Relaxed structures from a DFT study of C at the coincidence interface of Mo(110) with Si-terminated 3C-SiC(111)

They can include metastable forms and reference structures, such as a clean host or a free molecule. Learned potentials proposed many of the starting structures, and made any amorphous part.

A periodic cell (C41Mo70Si40), relaxed in r2SCAN with the first 32 atoms held:
151
Lattice="-2.7286 7.7175 0 -10.9142 0 0 0.1092 -0.5503 23.1472" pbc="T T T"
Si -10.949 0.038 20.033
Si -5.492 0.038 20.033
Si -10.917 6.227 20.016
Si -5.46 6.227 20.016
Si -8.182 1.572 20.094
Si -2.725 1.572 20.094
Si -10.912 3.148 20.081
Si -5.455 3.148 20.081
Si -8.202 4.701 20.083
Si -2.745 4.701 20.083
C -7.278 0.025 20.551
C -1.821 0.025 20.551
C -10.006 4.699 20.576
C -4.549 4.699 20.576
C -12.711 6.24 20.667
C -7.254 6.24 20.667
C -10.028 1.592 20.796
C -4.571 1.592 20.796
C -7.26 3.145 20.77
C -1.803 3.145 20.77
Mo -10.318 -0.107 22.623
Mo -4.861 -0.107 22.623
Mo -8.581 2.448 22.64
Mo -3.124 2.448 22.64
Mo -12.339 5.031 22.587
Mo -6.882 5.031 22.587
Mo -7.63 -0.115 22.688
Mo -2.173 -0.115 22.688
Mo -11.343 2.441 22.689
Mo -5.886 2.441 22.689
Mo -9.587 5.02 22.696
Mo -4.13 5.02 22.696
Mo -9.603 1.719 1.716
Mo -6.866 1.733 1.679
Mo -4.144 1.718 1.714
Mo -1.409 1.734 1.679
Mo -10.544 4.283 1.67
Mo -7.813 4.305 1.705
Mo -5.088 4.281 1.669
Mo -2.351 4.303 1.707
Mo -11.453 6.854 1.712
Mo -8.693 6.873 1.718
Mo -5.996 6.854 1.711
Mo -3.236 6.872 1.721
Mo -10.529 0.443 3.921
Mo -7.801 0.434 3.934
Mo -5.071 0.441 3.919
Mo -2.339 0.437 3.939
Mo -11.436 3.014 3.922
Mo -8.701 3.017 3.912
Mo -5.974 3.021 3.909
Mo -3.24 3.014 3.908
Mo -12.332 5.578 3.92
Mo -9.61 5.597 3.937
Mo -6.875 5.583 3.916
Mo -4.148 5.601 3.929
Mo -6.885 1.737 6.114
Mo -4.169 1.743 6.135
Mo -1.426 1.743 6.138
Mo -9.636 1.753 6.136
Mo -10.499 4.302 6.147
Mo -5.031 4.314 6.108
Mo -2.326 4.301 6.148
Mo -11.439 6.886 6.132
Mo -8.693 6.862 6.134
Mo -5.968 6.881 6.13
Mo -3.233 6.878 6.138
Mo -7.79 4.301 6.156
Mo -7.885 0.507 8.284
Mo -5.907 3.043 8.308
Mo -10.569 0.428 8.418
Mo -5.083 0.363 8.376
Mo -2.394 0.51 8.356
Mo -11.386 3.013 8.41
Mo -8.742 3.034 8.411
Mo -3.252 3.038 8.4
Mo -12.267 5.52 8.395
Mo -6.797 5.524 8.388
Mo -9.557 5.645 8.417
Mo -4.084 5.658 8.41
C -6.463 1.51 9.597
Mo -1.693 -0.089 10.632
Mo -10.003 1.62 10.622
Mo -4.56 1.638 10.626
Mo -1.89 3.149 10.631
Mo -10.172 4.591 10.619
Mo -4.742 4.627 10.599
Mo -12.95 6.248 10.638
Mo -7.084 -0.05 10.746
Mo -7.33 3.068 10.71
Mo -7.482 6.24 10.66
Si -8.256 1.562 12.549
Si -2.766 1.572 12.529
Si -10.997 3.109 12.532
Si -8.286 4.684 12.54
Si -2.823 4.665 12.519
Si -11.018 6.175 12.536
Si -5.53 6.21 12.527
Si -10.972 0.036 12.56
Si -5.483 0.034 12.6
Si -5.529 3.126 12.555
C -7.337 0.011 13.153
C -1.875 0.032 13.169
C -10.064 1.575 13.158
C -4.588 1.588 13.156
C -7.345 3.122 13.155
C -1.881 3.122 13.155
C -10.083 4.649 13.164
C -4.617 4.662 13.156
C -12.807 6.199 13.176
C -7.322 6.203 13.189
Si -7.322 0.026 15.045
Si -7.329 3.123 15.044
Si -1.867 3.125 15.046
Si -4.594 4.669 15.05
Si -1.864 0.036 15.055
Si -10.051 1.581 15.05
Si -4.586 1.585 15.054
Si -10.054 4.662 15.051
Si -12.778 6.205 15.056
Si -7.312 6.204 15.066
C -9.129 0.041 15.643
C -6.407 1.577 15.644
C -11.861 4.659 15.65
C -3.672 0.044 15.65
C -0.95 1.582 15.654
C -9.136 3.123 15.657
C -3.676 3.129 15.657
C -6.401 4.655 15.65
C -9.127 6.204 15.651
C -3.672 6.209 15.654
Si -9.115 0.043 17.543
Si -3.659 0.045 17.547
Si -11.848 4.667 17.548
Si -6.391 4.665 17.549
Si -6.399 1.585 17.557
Si -0.941 1.588 17.56
Si -9.124 3.132 17.565
Si -3.667 3.134 17.566
Si -9.121 6.208 17.554
Si -3.664 6.21 17.555
C -10.918 0.047 18.145
C -5.461 0.046 18.144
C -10.938 6.213 18.116
C -5.482 6.212 18.117
C -8.215 1.598 18.175
C -2.759 1.6 18.177
C -10.939 3.118 18.174
C -5.482 3.116 18.172
C -8.188 4.667 18.165
C -2.731 4.669 18.166

A periodic cell (C41Mo70Si40), relaxed in r2SCAN with the first 32 atoms held:
151
Lattice="-2.7286 7.7175 0 -10.9142 0 0 0.1092 -0.5503 23.1472" pbc="T T T"
Si -10.949 0.038 20.033
Si -5.492 0.038 20.033
Si -10.917 6.227 20.016
Si -5.46 6.227 20.016
Si -8.182 1.572 20.094
Si -2.725 1.572 20.094
Si -10.912 3.148 20.081
Si -5.455 3.148 20.081
Si -8.202 4.701 20.083
Si -2.745 4.701 20.083
C -7.278 0.025 20.551
C -1.821 0.025 20.551
C -10.006 4.699 20.576
C -4.549 4.699 20.576
C -12.711 6.24 20.667
C -7.254 6.24 20.667
C -10.028 1.592 20.796
C -4.571 1.592 20.796
C -7.26 3.145 20.77
C -1.803 3.145 20.77
Mo -10.318 -0.107 22.623
Mo -4.861 -0.107 22.623
Mo -8.581 2.448 22.64
Mo -3.124 2.448 22.64
Mo -12.339 5.031 22.587
Mo -6.882 5.031 22.587
Mo -7.63 -0.115 22.688
Mo -2.173 -0.115 22.688
Mo -11.343 2.441 22.689
Mo -5.886 2.441 22.689
Mo -9.587 5.02 22.696
Mo -4.13 5.02 22.696
Mo -9.601 1.723 1.716
Mo -6.862 1.736 1.679
Mo -4.141 1.724 1.717
Mo -1.406 1.737 1.681
Mo -10.543 4.288 1.668
Mo -7.808 4.308 1.708
Mo -5.085 4.288 1.669
Mo -2.35 4.31 1.711
Mo -11.45 6.859 1.712
Mo -8.687 6.875 1.719
Mo -5.99 6.858 1.714
Mo -3.235 6.876 1.72
Mo -7.787 0.448 3.925
Mo -5.061 0.446 3.916
Mo -2.335 0.449 3.944
Mo -10.526 0.453 3.923
Mo -11.431 3.025 3.92
Mo -8.697 3.03 3.9
Mo -5.968 3.023 3.922
Mo -3.243 3.024 3.909
Mo -12.33 5.584 3.917
Mo -9.607 5.607 3.937
Mo -6.864 5.59 3.924
Mo -4.148 5.607 3.942
Mo -9.617 1.755 6.125
Mo -6.859 1.777 6.091
Mo -1.43 1.764 6.138
Mo -10.489 4.309 6.131
Mo -7.775 4.324 6.146
Mo -5.026 4.317 6.146
Mo -11.42 6.9 6.115
Mo -8.677 6.889 6.144
Mo -5.97 6.897 6.148
Mo -3.239 6.882 6.14
Mo -4.161 1.759 6.15
Mo -2.314 4.313 6.156
Mo -7.815 0.56 8.242
Mo -5.113 0.441 8.43
Mo -10.661 0.455 8.361
Mo -2.447 0.525 8.385
Mo -11.386 3.044 8.398
Mo -5.92 3.023 8.41
Mo -8.7 3.06 8.383
Mo -3.24 3.057 8.422
Mo -6.788 5.52 8.399
Mo -12.196 5.56 8.355
Mo -9.5 5.644 8.415
Mo -4.07 5.654 8.418
C -11.819 7.426 9.588
Mo -9.908 1.557 10.608
Mo -4.491 1.619 10.634
Mo -7.323 3.186 10.612
Mo -1.884 3.156 10.625
Mo -10.165 4.568 10.595
Mo -4.753 4.615 10.608
Mo -7.316 -0.167 10.723
Mo -1.7 -0.099 10.66
Mo -7.524 6.286 10.652
Mo -12.923 6.286 10.788
Si -8.239 1.571 12.533
Si -2.784 1.558 12.529
Si -10.993 3.105 12.524
Si -5.546 3.104 12.524
Si -8.277 4.661 12.518
Si -5.537 6.197 12.524
Si -5.499 0.035 12.565
Si -0.073 0.048 12.598
Si -2.841 4.607 12.554
Si -10.988 6.171 12.584
C -7.332 0.024 13.164
C -1.887 0.024 13.175
C -10.058 1.577 13.158
C -4.604 1.578 13.151
C -7.344 3.114 13.151
C -1.878 3.091 13.164
C -10.072 4.635 13.168
C -4.634 4.641 13.159
C -12.816 6.174 13.17
C -7.335 6.196 13.168
Si -7.32 0.029 15.05
Si -4.594 1.579 15.046
Si -7.327 3.118 15.044
Si -4.604 4.658 15.05
Si -1.872 0.028 15.059
Si -10.049 1.578 15.054
Si -1.868 3.11 15.053
Si -10.052 4.654 15.055
Si -12.785 6.193 15.053
Si -7.319 6.2 15.051
C -9.133 0.033 15.639
C -3.679 0.038 15.646
C -11.863 4.651 15.648
C -6.408 4.654 15.648
C -9.129 6.202 15.649
C -6.408 1.576 15.651
C -0.95 1.571 15.658
C -9.134 3.118 15.66
C -3.68 3.121 15.655
C -3.677 6.2 15.652
Si -9.118 0.039 17.542
Si -3.662 0.041 17.545
Si -11.85 4.663 17.548
Si -6.394 4.664 17.548
Si -6.399 1.584 17.559
Si -0.942 1.583 17.563
Si -9.125 3.129 17.567
Si -3.669 3.13 17.564
Si -9.121 6.206 17.553
Si -3.666 6.205 17.555
C -10.919 0.042 18.145
C -5.463 0.044 18.145
C -10.939 6.209 18.115
C -5.484 6.21 18.116
C -8.217 1.594 18.175
C -2.76 1.596 18.176
C -10.94 3.115 18.174
C -5.484 3.115 18.172
C -8.19 4.665 18.166
C -2.733 4.665 18.165

A periodic cell (C41Mo70Si40), relaxed in r2SCAN with the first 32 atoms held:
151
Lattice="-2.7286 7.7175 0 -10.9142 0 0 0.1092 -0.5503 23.1472" pbc="T T T"
Si -10.949 0.038 20.033
Si -5.492 0.038 20.033
Si -10.917 6.227 20.016
Si -5.46 6.227 20.016
Si -8.182 1.572 20.094
Si -2.725 1.572 20.094
Si -10.912 3.148 20.081
Si -5.455 3.148 20.081
Si -8.202 4.701 20.083
Si -2.745 4.701 20.083
C -7.278 0.025 20.551
C -1.821 0.025 20.551
C -10.006 4.699 20.576
C -4.549 4.699 20.576
C -12.711 6.24 20.667
C -7.254 6.24 20.667
C -10.028 1.592 20.796
C -4.571 1.592 20.796
C -7.26 3.145 20.77
C -1.803 3.145 20.77
Mo -10.318 -0.107 22.623
Mo -4.861 -0.107 22.623
Mo -8.581 2.448 22.64
Mo -3.124 2.448 22.64
Mo -12.339 5.031 22.587
Mo -6.882 5.031 22.587
Mo -7.63 -0.115 22.688
Mo -2.173 -0.115 22.688
Mo -11.343 2.441 22.689
Mo -5.886 2.441 22.689
Mo -9.587 5.02 22.696
Mo -4.13 5.02 22.696
Mo -9.61 1.71 1.716
Mo -6.87 1.724 1.678
Mo -4.153 1.709 1.716
Mo -1.418 1.725 1.679
Mo -10.553 4.275 1.667
Mo -7.818 4.293 1.707
Mo -5.095 4.275 1.67
Mo -2.361 4.294 1.705
Mo -11.461 6.847 1.711
Mo -6.003 6.844 1.71
Mo -8.7 6.862 1.72
Mo -3.242 6.863 1.721
Mo -10.551 0.424 3.913
Mo -7.812 0.42 3.934
Mo -5.086 0.426 3.92
Mo -2.353 0.425 3.936
Mo -11.448 2.999 3.92
Mo -8.716 2.996 3.901
Mo -5.99 2.995 3.923
Mo -3.255 2.998 3.909
Mo -12.347 5.565 3.92
Mo -9.627 5.582 3.933
Mo -6.883 5.566 3.921
Mo -4.167 5.579 3.935
Mo -9.65 1.712 6.122
Mo -6.903 1.715 6.146
Mo -4.186 1.712 6.146
Mo -1.449 1.715 6.134
Mo -10.518 4.273 6.136
Mo -7.808 4.276 6.13
Mo -5.053 4.255 6.135
Mo -2.349 4.268 6.149
Mo -3.26 6.846 6.133
Mo -11.476 6.872 6.12
Mo -8.716 6.866 6.129
Mo -5.992 6.857 6.131
Mo -6.81 5.486 8.301
Mo -9.637 5.702 8.332
Mo -10.62 0.395 8.415
Mo -5.136 0.407 8.427
Mo -7.923 0.461 8.377
Mo -2.44 0.461 8.366
Mo -11.406 2.967 8.402
Mo -8.74 2.984 8.359
Mo -5.919 2.963 8.399
Mo -3.27 2.987 8.412
Mo -12.31 5.474 8.377
Mo -4.114 5.614 8.401
C -8.284 4.66 9.593
Mo -1.657 -0.088 10.623
Mo -7.117 -0.026 10.647
Mo -9.953 1.589 10.613
Mo -4.504 1.63 10.617
Mo -1.877 3.198 10.62
Mo -4.719 4.615 10.597
Mo -12.876 6.29 10.624
Mo -7.359 3.221 10.738
Mo -10.099 4.602 10.662
Mo -7.521 6.202 10.737
Si -8.234 1.578 12.545
Si -2.765 1.583 12.512
Si -10.986 3.112 12.536
Si -2.795 4.688 12.511
Si -10.97 6.233 12.528
Si -5.506 6.225 12.519
Si -10.955 0.048 12.557
Si -5.511 0.086 12.589
Si -5.497 3.135 12.552
Si -8.259 4.685 12.617
C -1.871 3.132 13.148
C -7.322 0.048 13.183
C -1.856 0.051 13.16
C -10.046 1.59 13.151
C -4.574 1.603 13.164
C -7.315 3.123 13.169
C -10.074 4.67 13.161
C -4.596 4.682 13.156
C -12.774 6.221 13.168
C -7.312 6.243 13.172
Si -1.853 0.048 15.048
Si -1.86 3.133 15.04
Si -4.581 4.682 15.047
Si -7.313 0.046 15.065
Si -10.041 1.592 15.051
Si -4.576 1.598 15.056
Si -7.31 3.129 15.054
Si -10.05 4.676 15.052
Si -12.763 6.218 15.052
Si -7.301 6.227 15.056
C -9.122 0.053 15.649
C -3.66 0.057 15.649
C -11.854 4.669 15.648
C -6.392 4.672 15.645
C -9.116 6.217 15.649
C -3.659 6.222 15.649
C -6.393 1.59 15.66
C -0.941 1.592 15.651
C -9.126 3.136 15.653
C -3.667 3.141 15.657
Si -9.112 0.05 17.547
Si -3.651 0.052 17.547
Si -11.844 4.673 17.547
Si -6.384 4.674 17.547
Si -6.391 1.593 17.564
Si -0.936 1.595 17.559
Si -9.119 3.139 17.564
Si -3.661 3.142 17.565
Si -9.113 6.214 17.554
Si -3.657 6.217 17.552
C -10.914 0.053 18.145
C -5.455 0.051 18.146
C -10.933 6.218 18.115
C -5.475 6.219 18.116
C -8.211 1.605 18.177
C -2.753 1.606 18.177
C -10.934 3.124 18.172
C -5.476 3.125 18.173
C -8.183 4.673 18.164
C -2.726 4.676 18.166

A periodic cell (C41Mo70Si40), relaxed in r2SCAN with the first 32 atoms held:
151
Lattice="-2.7286 7.7175 0 -10.9142 0 0 0.1092 -0.5503 23.1472" pbc="T T T"
Si -10.949 0.038 20.033
Si -5.492 0.038 20.033
Si -10.917 6.227 20.016
Si -5.46 6.227 20.016
Si -8.182 1.572 20.094
Si -2.725 1.572 20.094
Si -10.912 3.148 20.081
Si -5.455 3.148 20.081
Si -8.202 4.701 20.083
Si -2.745 4.701 20.083
C -7.278 0.025 20.551
C -1.821 0.025 20.551
C -10.006 4.699 20.576
C -4.549 4.699 20.576
C -12.711 6.24 20.667
C -7.254 6.24 20.667
C -10.028 1.592 20.796
C -4.571 1.592 20.796
C -7.26 3.145 20.77
C -1.803 3.145 20.77
Mo -10.318 -0.107 22.623
Mo -4.861 -0.107 22.623
Mo -8.581 2.448 22.64
Mo -3.124 2.448 22.64
Mo -12.339 5.031 22.587
Mo -6.882 5.031 22.587
Mo -7.63 -0.115 22.688
Mo -2.173 -0.115 22.688
Mo -11.343 2.441 22.689
Mo -5.886 2.441 22.689
Mo -9.587 5.02 22.696
Mo -4.13 5.02 22.696
Mo -9.61 1.705 1.715
Mo -6.876 1.722 1.681
Mo -4.154 1.705 1.715
Mo -1.415 1.721 1.681
Mo -10.553 4.272 1.669
Mo -7.819 4.291 1.709
Mo -5.095 4.271 1.671
Mo -2.364 4.291 1.711
Mo -11.463 6.842 1.71
Mo -6.006 6.842 1.711
Mo -8.701 6.86 1.72
Mo -3.247 6.861 1.719
Mo -10.549 0.418 3.923
Mo -7.811 0.419 3.935
Mo -5.091 0.417 3.922
Mo -2.363 0.415 3.942
Mo -11.45 2.985 3.915
Mo -8.718 2.99 3.909
Mo -5.989 2.99 3.92
Mo -3.264 2.99 3.91
Mo -12.353 5.558 3.909
Mo -9.629 5.571 3.937
Mo -6.889 5.556 3.924
Mo -4.178 5.577 3.935
Mo -9.66 1.711 6.136
Mo -6.918 1.709 6.135
Mo -1.459 1.7 6.139
Mo -2.366 4.247 6.117
Mo -10.532 4.266 6.131
Mo -7.801 4.254 6.143
Mo -5.065 4.26 6.143
Mo -8.708 6.846 6.128
Mo -3.271 6.841 6.146
Mo -11.472 6.851 6.117
Mo -6.009 6.852 6.143
Mo -4.199 1.705 6.152
Mo -7.941 0.437 8.31
Mo -12.346 5.45 8.305
Mo -9.489 5.577 8.334
Mo -10.663 0.41 8.427
Mo -5.168 0.398 8.423
Mo -2.476 0.455 8.388
Mo -11.419 2.964 8.392
Mo -8.73 2.977 8.412
Mo -5.961 2.959 8.418
Mo -3.281 2.985 8.422
Mo -6.817 5.468 8.393
Mo -4.124 5.61 8.403
C -11.013 6.416 9.577
Mo -1.627 -0.055 10.642
Mo -4.486 1.625 10.622
Mo -9.97 1.665 10.6
Mo -7.334 3.207 10.62
Mo -1.9 3.202 10.613
Mo -4.728 4.619 10.614
Mo -10.205 4.686 10.628
Mo -7.446 6.312 10.643
Mo -7.205 -0.088 10.767
Mo -12.733 6.318 10.755
Si -8.23 1.621 12.53
Si -2.754 1.598 12.515
Si -10.981 3.143 12.532
Si -5.52 3.136 12.521
Si -8.251 4.7 12.523
Si -2.801 4.686 12.521
Si -5.499 6.234 12.515
Si -10.948 0.087 12.581
Si -5.451 0.066 12.588
Si -10.955 6.233 12.625
C -4.598 4.682 13.148
C -7.291 0.085 13.171
C -1.854 0.063 13.162
C -10.037 1.618 13.16
C -4.567 1.615 13.152
C -1.86 3.146 13.151
C -7.318 3.156 13.154
C -10.045 4.675 13.172
C -12.785 6.232 13.179
C -7.302 6.227 13.172
Si -1.85 0.056 15.05
Si -4.571 1.608 15.048
Si -7.307 3.145 15.046
Si -1.853 3.142 15.044
Si -4.58 4.685 15.04
Si -7.298 0.066 15.056
Si -10.033 1.606 15.054
Si -10.032 4.681 15.059
Si -12.766 6.225 15.058
Si -7.296 6.225 15.056
C -9.114 0.062 15.642
C -3.658 0.064 15.644
C -11.846 4.677 15.646
C -6.386 4.678 15.647
C -9.111 6.229 15.648
C -3.66 6.227 15.65
C -6.387 1.605 15.655
C -0.935 1.599 15.652
C -9.116 3.144 15.662
C -3.662 3.148 15.654
Si -9.107 0.055 17.544
Si -3.65 0.057 17.544
Si -11.84 4.678 17.547
Si -6.381 4.679 17.547
Si -6.387 1.601 17.561
Si -0.932 1.599 17.559
Si -9.114 3.144 17.568
Si -3.658 3.146 17.564
Si -9.11 6.222 17.553
Si -3.656 6.221 17.553
C -10.91 0.056 18.144
C -5.453 0.057 18.145
C -10.93 6.223 18.115
C -5.474 6.224 18.116
C -8.207 1.608 18.177
C -2.751 1.61 18.176
C -10.931 3.128 18.172
C -5.473 3.129 18.173
C -8.18 4.679 18.165
C -2.724 4.679 18.165

A periodic cell (C41Mo70Si40), relaxed in r2SCAN with the first 32 atoms held:
151
Lattice="-2.7286 7.7175 0 -10.9142 0 0 0.1092 -0.5503 23.1472" pbc="T T T"
Si -10.949 0.038 20.033
Si -5.492 0.038 20.033
Si -10.917 6.227 20.016
Si -5.46 6.227 20.016
Si -8.182 1.572 20.094
Si -2.725 1.572 20.094
Si -10.912 3.148 20.081
Si -5.455 3.148 20.081
Si -8.202 4.701 20.083
Si -2.745 4.701 20.083
C -7.278 0.025 20.551
C -1.821 0.025 20.551
C -10.006 4.699 20.576
C -4.549 4.699 20.576
C -12.711 6.24 20.667
C -7.254 6.24 20.667
C -10.028 1.592 20.796
C -4.571 1.592 20.796
C -7.26 3.145 20.77
C -1.803 3.145 20.77
Mo -10.318 -0.107 22.623
Mo -4.861 -0.107 22.623
Mo -8.581 2.448 22.64
Mo -3.124 2.448 22.64
Mo -12.339 5.031 22.587
Mo -6.882 5.031 22.587
Mo -7.63 -0.115 22.688
Mo -2.173 -0.115 22.688
Mo -11.343 2.441 22.689
Mo -5.886 2.441 22.689
Mo -9.587 5.02 22.696
Mo -4.13 5.02 22.696
Mo -9.621 1.698 1.713
Mo -6.881 1.715 1.679
Mo -4.162 1.696 1.716
Mo -1.428 1.715 1.677
Mo -10.562 4.265 1.668
Mo -7.827 4.281 1.705
Mo -5.105 4.264 1.671
Mo -2.372 4.281 1.708
Mo -11.472 6.834 1.704
Mo -6.016 6.833 1.711
Mo -8.708 6.852 1.72
Mo -3.258 6.853 1.72
Mo -10.575 0.404 3.907
Mo -7.831 0.397 3.922
Mo -5.105 0.403 3.923
Mo -2.378 0.4 3.941
Mo -11.471 2.974 3.917
Mo -8.732 2.978 3.907
Mo -6.005 2.979 3.92
Mo -3.282 2.977 3.913
Mo -12.374 5.54 3.911
Mo -6.906 5.541 3.922
Mo -9.641 5.555 3.921
Mo -4.194 5.56 3.938
Mo -9.676 1.681 6.127
Mo -6.938 1.673 6.121
Mo -4.218 1.686 6.144
Mo -1.484 1.687 6.133
Mo -10.556 4.241 6.121
Mo -7.837 4.246 6.143
Mo -2.39 4.234 6.146
Mo -11.514 6.801 6.071
Mo -8.74 6.812 6.134
Mo -6.035 6.827 6.15
Mo -3.303 6.814 6.131
Mo -5.099 4.23 6.153
Mo -7.983 0.314 8.219
Mo -8.804 3.034 8.349
Mo -10.67 0.358 8.378
Mo -5.156 0.371 8.423
Mo -2.48 0.423 8.378
Mo -11.437 2.944 8.392
Mo -5.985 2.913 8.396
Mo -3.304 2.968 8.42
Mo -12.33 5.438 8.376
Mo -6.883 5.429 8.419
Mo -9.611 5.605 8.387
Mo -4.156 5.587 8.398
C -7.769 1.76 9.617
Mo -1.625 -0.067 10.634
Mo -9.854 1.605 10.596
Mo -4.467 1.658 10.616
Mo -1.857 3.203 10.627
Mo -10.151 4.598 10.606
Mo -4.722 4.63 10.611
Mo -12.87 6.295 10.604
Mo -7.42 6.346 10.628
Mo -7.121 0.133 10.726
Mo -7.294 3.239 10.818
Si -2.732 1.609 12.518
Si -10.948 3.151 12.523
Si -2.775 4.711 12.515
Si -10.957 6.247 12.51
Si -5.497 6.246 12.52
Si -10.921 0.074 12.557
Si -5.448 0.097 12.582
Si -8.207 1.629 12.612
Si -5.466 3.159 12.579
Si -8.259 4.759 12.565
C -1.837 3.159 13.145
C -7.285 0.068 13.167
C -1.831 0.07 13.157
C -10.027 1.62 13.162
C -4.544 1.627 13.166
C -7.294 3.195 13.182
C -10.049 4.706 13.162
C -4.566 4.709 13.164
C -12.752 6.247 13.167
C -7.293 6.266 13.19
Si -1.833 0.065 15.047
Si -1.838 3.153 15.039
Si -7.287 0.061 15.054
Si -10.024 1.613 15.058
Si -4.556 1.616 15.06
Si -7.291 3.165 15.058
Si -10.028 4.696 15.052
Si -4.561 4.703 15.053
Si -12.744 6.236 15.052
Si -7.284 6.243 15.068
C -9.1 0.071 15.644
C -11.835 4.687 15.648
C -3.641 0.075 15.653
C -6.378 1.61 15.652
C -0.924 1.609 15.653
C -9.108 3.156 15.658
C -3.647 3.159 15.657
C -6.371 4.694 15.658
C -9.099 6.235 15.655
C -3.64 6.241 15.652
Si -9.099 0.061 17.545
Si -3.64 0.063 17.549
Si -11.833 4.684 17.547
Si -6.381 1.604 17.561
Si -0.926 1.605 17.56
Si -9.109 3.151 17.566
Si -3.649 3.153 17.566
Si -6.373 4.686 17.553
Si -9.104 6.226 17.556
Si -3.645 6.229 17.554
C -10.903 0.063 18.145
C -5.446 0.062 18.146
C -10.924 6.228 18.116
C -5.465 6.23 18.119
C -8.201 1.614 18.177
C -2.744 1.616 18.178
C -10.926 3.133 18.173
C -5.467 3.133 18.173
C -8.173 4.683 18.167
C -2.717 4.685 18.166

A periodic cell (C41Mo70Si40), relaxed in r2SCAN with the first 32 atoms held:
151
Lattice="-2.7286 7.7175 0 -10.9142 0 0 0.1092 -0.5503 23.1472" pbc="T T T"
Si -10.949 0.038 20.033
Si -5.492 0.038 20.033
Si -10.917 6.227 20.016
Si -5.46 6.227 20.016
Si -8.182 1.572 20.094
Si -2.725 1.572 20.094
Si -10.912 3.148 20.081
Si -5.455 3.148 20.081
Si -8.202 4.701 20.083
Si -2.745 4.701 20.083
C -7.278 0.025 20.551
C -1.821 0.025 20.551
C -10.006 4.699 20.576
C -4.549 4.699 20.576
C -12.711 6.24 20.667
C -7.254 6.24 20.667
C -10.028 1.592 20.796
C -4.571 1.592 20.796
C -7.26 3.145 20.77
C -1.803 3.145 20.77
Mo -10.318 -0.107 22.623
Mo -4.861 -0.107 22.623
Mo -8.581 2.448 22.64
Mo -3.124 2.448 22.64
Mo -12.339 5.031 22.587
Mo -6.882 5.031 22.587
Mo -7.63 -0.115 22.688
Mo -2.173 -0.115 22.688
Mo -11.343 2.441 22.689
Mo -5.886 2.441 22.689
Mo -9.587 5.02 22.696
Mo -4.13 5.02 22.696
Mo -9.591 1.737 1.713
Mo -4.132 1.738 1.718
Mo -6.855 1.752 1.679
Mo -1.401 1.75 1.678
Mo -10.534 4.298 1.667
Mo -7.796 4.322 1.703
Mo -5.079 4.301 1.668
Mo -2.344 4.322 1.705
Mo -11.44 6.873 1.707
Mo -8.675 6.891 1.718
Mo -5.981 6.873 1.714
Mo -3.227 6.891 1.717
Mo -10.514 0.486 3.908
Mo -7.764 0.477 3.928
Mo -5.043 0.474 3.924
Mo -2.32 0.476 3.941
Mo -5.949 3.046 3.922
Mo -3.229 3.047 3.908
Mo -11.414 3.05 3.917
Mo -8.673 3.051 3.905
Mo -12.309 5.618 3.903
Mo -9.576 5.631 3.92
Mo -6.847 5.616 3.921
Mo -4.134 5.634 3.936
Mo -9.595 1.801 6.131
Mo -6.836 1.8 6.134
Mo -1.397 1.795 6.146
Mo -7.746 4.344 6.142
Mo -10.461 4.351 6.117
Mo -5.011 4.352 6.138
Mo -2.299 4.363 6.125
Mo -8.641 6.928 6.132
Mo -3.216 6.942 6.131
Mo -11.373 6.976 6.057
Mo -4.124 1.803 6.16
Mo -5.936 6.938 6.154
Mo -12.174 5.737 8.166
Mo -7.821 0.567 8.345
Mo -10.548 0.465 8.422
Mo -5.068 0.484 8.418
Mo -2.357 0.607 8.409
Mo -11.325 3.046 8.367
Mo -8.684 3.067 8.391
Mo -5.887 3.055 8.407
Mo -3.214 3.144 8.409
Mo -6.77 5.57 8.395
Mo -9.466 5.712 8.375
Mo -4.076 5.701 8.405
C -12.342 4.387 9.62
Mo -7.139 -0.092 10.609
Mo -9.978 1.609 10.625
Mo -4.492 1.595 10.641
Mo -7.372 3.168 10.616
Mo -10.281 4.606 10.551
Mo -4.765 4.574 10.595
Mo -1.712 -0.179 10.654
Mo -13.018 6.078 10.682
Mo -7.522 6.239 10.653
Mo -1.879 2.947 10.834
Si -8.256 1.537 12.518
Si -5.567 3.071 12.531
Si -8.302 4.637 12.521
Si -11.014 6.176 12.506
Si -5.56 6.151 12.537
Si -5.546 0.003 12.572
Si -0.089 0.012 12.565
Si -2.844 1.461 12.613
Si -10.991 3.068 12.565
Si -2.861 4.598 12.574
C -10.099 4.629 13.148
C -7.362 -0.003 13.159
C -1.902 -0.041 13.201
C -10.066 1.534 13.164
C -4.649 1.533 13.178
C -1.912 3.045 13.182
C -7.366 3.086 13.152
C -4.654 4.603 13.168
C -12.817 6.159 13.155
C -7.363 6.168 13.171
Si -7.343 0.007 15.049
Si -7.347 3.097 15.043
Si -10.071 4.641 15.045
Si -12.793 6.176 15.046
Si -1.88 -0.006 15.076
Si -10.063 1.551 15.056
Si -4.619 1.553 15.068
Si -1.886 3.082 15.056
Si -4.618 4.631 15.058
Si -7.336 6.18 15.055
C -9.148 0.012 15.646
C -11.878 4.63 15.643
C -9.146 6.184 15.648
C -3.692 0.015 15.655
C -0.963 1.546 15.664
C -6.431 1.555 15.658
C -9.154 3.102 15.654
C -3.697 3.096 15.665
C -6.423 4.633 15.651
C -3.683 6.171 15.658
Si -9.127 0.026 17.545
Si -11.858 4.651 17.546
Si -6.403 4.651 17.549
Si -3.671 0.027 17.55
Si -6.412 1.572 17.563
Si -0.949 1.569 17.566
Si -9.135 3.119 17.564
Si -3.678 3.116 17.57
Si -9.131 6.194 17.553
Si -3.67 6.189 17.558
C -10.926 0.03 18.147
C -5.472 0.033 18.146
C -10.947 6.198 18.116
C -5.489 6.198 18.118
C -8.227 1.585 18.176
C -2.767 1.584 18.179
C -10.948 3.104 18.174
C -5.492 3.104 18.175
C -8.198 4.655 18.166
C -2.738 4.652 18.168
